Relaxed structures: P6/mmm BaAg5(0001) on Fm-3m TiN(100)

3 cells of BaAg5(0001) on 10 of TiN(100), with [11-20] along [011]; the film is strained by +2.8% and −1.1% in the plane and −0.6% along its normal. The learned potential PET-MAD placed the film on the substrate, for up to three pairs of terminations. DFT then relaxed up to 6 Å on each side of the interface, with the rest of the substrate held and the rest of the film rigid, and the same atoms of each slab alone.

The interface (45 Ag, 9 Ba, 60 N and 60 Ti atoms), relaxed in r2SCAN+rVV10:
174
Lattice="-5.9858 0 0 -2.9929 -14.9645 0 0 0 38.4" pbc="T T F"
N -5.984 -11.972 6.929
N -2.991 -11.972 6.929
N -5.984 -8.979 6.929
N -2.991 -8.979 6.929
N -5.984 -5.986 6.929
N -2.991 -5.986 6.929
N -5.984 -2.993 6.929
N -2.991 -2.993 6.929
N -5.984 0 6.929
N -2.991 0 6.929
Ti -7.482 -13.471 7.111
Ti -4.489 -13.471 7.111
Ti -7.482 -10.478 7.111
Ti -4.489 -10.478 7.111
Ti -4.489 -7.485 7.111
Ti -1.496 -7.485 7.111
Ti -4.489 -4.492 7.111
Ti -1.496 -4.492 7.111
Ti -4.489 -1.499 7.111
Ti -1.496 -1.499 7.111
N -7.482 -13.47 9.092
N -4.49 -13.47 9.092
Ti -5.988 -11.974 9.112
Ti -2.995 -11.974 9.112
N -7.482 -10.477 9.092
N -4.49 -10.477 9.092
Ti -5.988 -8.981 9.112
Ti -2.995 -8.981 9.112
N -4.49 -7.484 9.092
N -1.497 -7.484 9.092
Ti -5.988 -5.988 9.112
Ti -2.995 -5.988 9.112
N -4.49 -4.491 9.092
N -1.497 -4.491 9.092
Ti -5.988 -2.995 9.112
Ti -2.995 -2.995 9.112
N -4.49 -1.498 9.092
N -1.497 -1.498 9.092
Ti -2.995 -0.002 9.112
Ti -0.002 -0.002 9.112
Ti -7.485 -13.468 11.192
Ti -4.492 -13.468 11.192
N -5.986 -11.973 11.222
N -2.993 -11.973 11.222
Ti -7.485 -10.475 11.192
Ti -4.492 -10.475 11.192
N -5.986 -8.98 11.222
N -2.993 -8.98 11.222
Ti -4.492 -7.482 11.192
Ti -1.499 -7.482 11.192
N -5.986 -5.987 11.222
N -2.993 -5.987 11.222
Ti -4.492 -4.49 11.192
Ti -1.499 -4.49 11.192
N -5.986 -2.994 11.222
N -2.993 -2.994 11.222
Ti -4.492 -1.497 11.192
Ti -1.499 -1.497 11.192
N -2.993 -0.001 11.222
N 0 -0.001 11.222
N -7.484 -13.47 13.301
N -4.491 -13.469 13.301
Ti -5.988 -11.97 13.342
Ti -2.995 -11.976 13.34
N -7.485 -10.477 13.294
N -4.491 -10.477 13.294
Ti -5.988 -8.981 13.337
Ti -2.995 -8.982 13.335
N -4.491 -7.483 13.296
N -1.499 -7.483 13.296
Ti -5.987 -5.984 13.335
Ti -2.995 -5.985 13.337
N -4.492 -4.489 13.294
N -1.498 -4.489 13.294
Ti -5.988 -2.99 13.34
Ti -2.995 -2.996 13.342
N -4.491 -1.496 13.301
N -1.498 -1.496 13.301
Ti -2.995 -0.001 13.345
Ti -0.002 -0.001 13.344
Ti -7.483 -13.469 15.419
Ti -4.494 -13.47 15.419
N -2.995 -11.972 15.449
Ti -7.481 -10.475 15.406
Ti -4.496 -10.475 15.407
N -5.988 -8.978 15.44
N -2.995 -8.98 15.448
Ti -4.491 -7.483 15.403
Ti -1.499 -7.483 15.403
N -5.988 -5.986 15.447
N -2.995 -5.987 15.44
Ti -4.487 -4.491 15.406
Ti -1.503 -4.491 15.406
N -5.988 -2.994 15.449
Ti -4.49 -1.496 15.419
Ti -1.5 -1.497 15.419
N -5.988 -11.972 15.451
N -2.995 -2.994 15.451
N -2.995 -0.001 15.464
N -0.002 -0.001 15.454
Ti -2.996 -9.009 17.448
Ti -5.988 -5.957 17.447
Ti -2.996 -11.96 17.456
Ti -5.988 -11.95 17.474
N -7.495 -10.468 17.538
N -4.481 -10.468 17.539
Ti -5.989 -8.963 17.452
N -4.492 -7.483 17.537
N -1.499 -7.483 17.537
Ti -2.995 -6.001 17.452
N -4.503 -4.498 17.539
N -1.488 -4.498 17.538
Ti -5.989 -3.008 17.455
Ti -2.996 -3.015 17.473
Ti -2.995 0.001 17.467
Ti -0.002 -0.001 17.472
N -7.481 -13.466 17.554
N -4.495 -13.466 17.555
N -4.488 -1.501 17.555
N -1.502 -1.5 17.554
Ag -4.496 -7.469 19.933
Ag -1.505 -7.469 19.933
Ag -7.468 -12.574 20.075
Ag -4.519 -12.574 20.079
Ag -5.997 -10.06 20.084
Ag -3 -4.868 20.075
Ag -4.472 -2.341 20.067
Ag -1.526 -2.344 20.066
Ag -3.001 -14.94 20.305
Ba -3.004 -9.952 22.034
Ba -5.994 -4.972 22.02
Ag -5.991 -8.278 22.218
Ag -3.006 -6.644 22.215
Ba -5.993 -14.945 22.315
Ag -6.001 -11.652 22.322
Ag -2.997 -3.273 22.313
Ag -2.996 -13.194 22.384
Ag -5.997 -1.73 22.378
Ag -5.997 -9.926 24.504
Ag -4.498 -7.46 24.496
Ag -1.505 -7.46 24.493
Ag -2.999 -4.997 24.5
Ag -3.001 -14.946 24.552
Ag -7.49 -12.414 24.579
Ag -4.5 -12.414 24.574
Ag -4.496 -2.511 24.571
Ag -1.506 -2.511 24.574
Ba -5.995 -14.944 26.8
Ag -3.002 -13.284 26.8
Ag -5.995 -11.616 26.8
Ba -3.002 -9.956 26.8
Ag -5.995 -8.296 26.8
Ag -3.002 -6.628 26.8
Ba -5.995 -4.968 26.8
Ag -3.002 -3.308 26.8
Ag -5.995 -1.64 26.8
Ag -2.998 -14.945 29.034
Ag -5.99 -9.957 29.034
Ag -2.998 -4.969 29.034
Ag -7.491 -12.448 29.075
Ag -4.494 -12.445 29.074
Ag -4.498 -7.459 29.075
Ag -1.501 -7.457 29.074
Ag -4.494 -2.469 29.074
Ag -1.505 -2.471 29.075
Ag -3.005 -13.35 31.317
Ag -5.99 -11.537 31.322
Ag -5.998 -8.362 31.317
Ag -2.997 -6.549 31.322
Ag -3.005 -3.373 31.317
Ag -5.99 -1.561 31.322
Ba -5.993 -14.938 31.459
Ba -3 -9.95 31.459
Ba -5.993 -4.962 31.459

The strained slab of P6/mmm BaAg5(0001) alone (45 Ag and 9 Ba atoms), relaxed in r2SCAN+rVV10:
54
Lattice="-5.9858 0 0 -2.9929 -14.9645 0 0 0 25.6" pbc="T T F"
Ag -3.004 -14.943 7.101
Ag -7.493 -12.448 7.135
Ag -4.5 -12.449 7.135
Ag -5.997 -9.955 7.101
Ag -4.501 -7.46 7.135
Ag -1.507 -7.461 7.135
Ag -3.004 -4.967 7.101
Ag -4.5 -2.473 7.135
Ag -1.508 -2.472 7.135
Ba -5.997 -14.943 9.142
Ba -3.004 -9.955 9.142
Ba -5.997 -4.967 9.142
Ag -3.002 -13.291 9.343
Ag -5.999 -11.608 9.343
Ag -5.995 -8.303 9.343
Ag -3.006 -6.62 9.343
Ag -3.002 -3.315 9.343
Ag -5.999 -1.631 9.343
Ag -3.003 -14.943 11.581
Ag -7.493 -12.448 11.571
Ag -4.499 -12.449 11.568
Ag -5.996 -9.955 11.581
Ag -4.5 -7.46 11.571
Ag -1.506 -7.461 11.568
Ag -3.003 -4.967 11.581
Ag -4.499 -2.472 11.568
Ag -1.507 -2.472 11.571
Ba -5.995 -14.944 13.841
Ag -3.002 -13.284 13.841
Ag -5.995 -11.616 13.841
Ba -3.002 -9.956 13.841
Ag -5.995 -8.296 13.841
Ag -3.002 -6.628 13.841
Ba -5.995 -4.967 13.841
Ag -3.002 -3.307 13.841
Ag -5.995 -1.64 13.841
Ag -2.998 -14.945 16.075
Ag -7.491 -12.447 16.116
Ag -4.494 -12.445 16.115
Ag -5.991 -9.957 16.075
Ag -4.498 -7.459 16.116
Ag -1.501 -7.457 16.115
Ag -2.998 -4.969 16.075
Ag -4.494 -2.469 16.115
Ag -1.505 -2.471 16.116
Ag -3.006 -13.35 18.358
Ag -5.99 -11.537 18.363
Ag -5.998 -8.361 18.358
Ag -2.997 -6.548 18.363
Ag -3.006 -3.373 18.358
Ag -5.99 -1.56 18.363
Ba -5.993 -14.938 18.5
Ba -3 -9.95 18.5
Ba -5.993 -4.961 18.5

The interface (45 Ag, 9 Ba, 60 N and 60 Ti atoms), relaxed in r2SCAN+rVV10:
174
Lattice="-5.9858 0 0 -2.9929 -14.9645 0 0 0 38.4" pbc="T T F"
N -5.984 -11.972 6.943
N -2.991 -11.972 6.943
N -5.984 -8.979 6.943
N -2.991 -8.979 6.943
N -5.984 -5.986 6.943
N -2.991 -5.986 6.943
N -5.984 -2.993 6.943
N -2.991 -2.993 6.943
N -5.984 0 6.943
N -2.991 0 6.943
Ti -7.482 -13.471 7.125
Ti -4.489 -13.471 7.125
Ti -7.482 -10.478 7.125
Ti -4.489 -10.478 7.125
Ti -4.489 -7.485 7.125
Ti -1.496 -7.485 7.125
Ti -4.489 -4.492 7.125
Ti -1.496 -4.492 7.125
Ti -4.489 -1.499 7.125
Ti -1.496 -1.499 7.125
N -7.482 -13.47 9.106
N -4.49 -13.47 9.106
Ti -5.988 -11.974 9.126
Ti -2.995 -11.974 9.126
N -7.482 -10.477 9.106
N -4.49 -10.477 9.106
Ti -5.988 -8.981 9.126
Ti -2.995 -8.981 9.126
N -4.49 -7.484 9.106
N -1.497 -7.484 9.106
Ti -5.988 -5.988 9.126
Ti -2.995 -5.988 9.126
N -4.49 -4.491 9.106
N -1.497 -4.491 9.106
Ti -5.988 -2.995 9.126
Ti -2.995 -2.995 9.126
N -4.49 -1.498 9.106
N -1.497 -1.498 9.106
Ti -2.995 -0.002 9.126
Ti -0.002 -0.002 9.126
Ti -7.485 -13.468 11.206
Ti -4.492 -13.468 11.206
N -5.986 -11.973 11.236
N -2.993 -11.973 11.236
Ti -7.485 -10.475 11.206
Ti -4.492 -10.475 11.206
N -5.986 -8.98 11.236
N -2.993 -8.98 11.236
Ti -4.492 -7.482 11.206
Ti -1.499 -7.482 11.206
N -5.986 -5.987 11.236
N -2.993 -5.987 11.236
Ti -4.492 -4.49 11.206
Ti -1.499 -4.49 11.206
N -5.986 -2.994 11.236
N -2.993 -2.994 11.236
Ti -4.492 -1.497 11.206
Ti -1.499 -1.497 11.206
N -2.993 -0.001 11.236
N 0 -0.001 11.236
N -7.484 -13.466 13.311
N -4.492 -13.469 13.311
N -7.484 -10.476 13.323
N -4.492 -10.476 13.314
N -4.491 -7.482 13.308
N -1.499 -7.485 13.309
N -4.492 -4.489 13.317
N -1.498 -4.489 13.31
N -4.492 -1.498 13.31
N -1.498 -1.497 13.313
Ti -2.994 0 13.348
Ti -0.002 0.001 13.348
Ti -5.986 -11.973 13.355
Ti -2.998 -11.973 13.356
Ti -5.986 -8.978 13.355
Ti -2.996 -8.978 13.354
Ti -5.989 -5.989 13.351
Ti -2.995 -5.988 13.35
Ti -5.989 -2.993 13.354
Ti -2.994 -2.993 13.355
Ti -4.492 -13.46 15.426
Ti -7.486 -13.444 15.411
Ti -4.492 -10.484 15.435
Ti -4.493 -7.484 15.416
Ti -1.499 -7.494 15.412
N -5.991 -5.983 15.448
N -2.994 -5.984 15.449
Ti -4.491 -4.482 15.447
Ti -1.501 -4.467 15.421
Ti -4.492 -1.525 15.412
Ti -1.499 -1.506 15.436
N -5.986 -0.002 15.441
N -2.999 -0.001 15.441
N -5.989 -11.969 15.473
N -2.996 -11.969 15.473
Ti -7.485 -10.479 15.46
N -5.988 -8.983 15.463
N -2.996 -8.982 15.463
N -5.989 -2.995 15.475
N -2.996 -2.994 15.475
Ti -8.954 -14.963 17.416
Ti -6.014 -5.996 17.433
Ti -2.973 -5.995 17.435
Ti -3.022 0 17.416
Ti -5.973 -11.991 17.496
Ti -3.015 -11.99 17.494
Ti -5.966 -8.959 17.469
Ti -3.018 -8.958 17.469
N -1.5 -4.493 17.549
Ti -5.997 -2.986 17.502
Ti -2.989 -2.986 17.502
N -7.486 -13.474 17.557
N -4.492 -13.498 17.584
N -4.492 -10.473 17.553
N -4.493 -7.465 17.561
N -1.499 -7.481 17.559
N -4.493 -4.509 17.643
N -4.492 -1.494 17.552
N -1.499 -1.47 17.611
N -7.486 -10.468 17.669
Ag -7.474 -13.611 19.996
Ag -1.522 -6.916 20.049
Ag -4.497 -1.81 20.008
Ag -4.51 -11.951 20.145
Ag -4.489 -8.499 20.119
Ag -1.508 -3.6 20.094
Ba -7.492 -10.261 20.519
Ba -4.505 -5.165 20.486
Ba -1.499 -0.288 20.454
Ag -4.5 -0.24 22.342
Ag -6.018 -12.731 22.398
Ag -2.986 -12.731 22.396
Ag -4.501 -10.219 22.401
Ag -6.007 -7.73 22.407
Ag -2.996 -7.73 22.41
Ag -1.51 -5.257 22.371
Ag -5.987 -2.735 22.369
Ag -3.015 -2.734 22.373
Ag -7.493 -13.589 24.648
Ag -4.508 -11.89 24.643
Ag -1.502 -3.594 24.627
Ag -4.51 -1.879 24.632
Ag -4.501 -8.564 24.654
Ag -1.511 -6.878 24.657
Ba -7.497 -10.232 24.764
Ba -4.5 -5.224 24.754
Ba -1.511 -0.258 24.751
Ag -6 -12.72 26.922
Ag -3.005 -12.719 26.921
Ag -4.503 -10.226 26.922
Ag -5.998 -7.731 26.921
Ag -3.008 -7.732 26.922
Ag -1.51 -5.238 26.922
Ag -6 -2.744 26.922
Ag -3.005 -2.743 26.921
Ag -4.503 -0.25 26.922
Ag -7.496 -13.565 29.156
Ag -4.498 -11.868 29.158
Ag -4.503 -8.576 29.156
Ag -1.506 -6.88 29.158
Ag -1.51 -3.588 29.156
Ag -4.498 -1.892 29.158
Ba -7.495 -10.225 29.304
Ba -4.502 -5.237 29.304
Ba -1.509 -0.249 29.304
Ag -6.003 -12.718 31.37
Ag -3.01 -12.718 31.371
Ag -4.506 -10.223 31.406
Ag -6.003 -7.73 31.371
Ag -3.01 -7.73 31.37
Ag -1.514 -5.234 31.406
Ag -6.003 -2.742 31.37
Ag -3.01 -2.741 31.371
Ag -4.506 -0.246 31.406

The strained slab of P6/mmm BaAg5(0001) alone (45 Ag and 9 Ba atoms), relaxed in r2SCAN+rVV10:
54
Lattice="-5.9858 0 0 -2.9929 -14.9645 0 0 0 25.6" pbc="T T F"
Ba -1.091 -0.213 7.012
Ba -7.815 -10.278 7.129
Ba -4.509 -5.219 7.232
Ag -7.058 -13.688 7.365
Ag -4.849 -11.805 7.375
Ag -4.866 -8.662 7.363
Ag -1.404 -6.894 7.376
Ag -1.632 -3.567 7.381
Ag -4.046 -1.772 7.361
Ag -3.008 -12.725 9.499
Ag -3.05 -7.725 9.531
Ag -5.953 -2.748 9.519
Ag -4.479 -10.228 9.637
Ag -1.506 -5.235 9.618
Ag -4.548 -0.248 9.64
Ag -6.016 -12.703 9.727
Ag -6.017 -7.721 9.687
Ag -3.001 -2.767 9.704
Ba -1.566 -0.253 11.821
Ag -7.578 -13.56 11.877
Ag -4.431 -11.885 11.876
Ba -7.451 -10.222 11.852
Ag -4.445 -8.569 11.874
Ag -1.558 -6.89 11.871
Ba -4.497 -5.237 11.874
Ag -1.448 -3.585 11.872
Ag -4.578 -1.905 11.876
Ag -6.002 -12.721 14.143
Ag -3.007 -12.721 14.142
Ag -4.504 -10.227 14.142
Ag -6 -7.732 14.142
Ag -3.009 -7.733 14.143
Ag -1.511 -5.239 14.142
Ag -6.002 -2.745 14.143
Ag -3.007 -2.744 14.142
Ag -4.504 -0.251 14.142
Ag -7.497 -13.566 16.377
Ag -4.5 -11.87 16.378
Ag -4.504 -8.578 16.377
Ag -1.507 -6.882 16.378
Ag -1.511 -3.589 16.377
Ag -4.5 -1.893 16.378
Ba -7.496 -10.226 16.524
Ba -4.503 -5.238 16.524
Ba -1.51 -0.25 16.524
Ag -6.004 -12.719 18.59
Ag -3.011 -12.719 18.591
Ag -4.508 -10.224 18.627
Ag -6.004 -7.731 18.591
Ag -3.011 -7.731 18.59
Ag -1.515 -5.235 18.627
Ag -6.004 -2.743 18.59
Ag -3.011 -2.743 18.591
Ag -4.508 -0.247 18.627
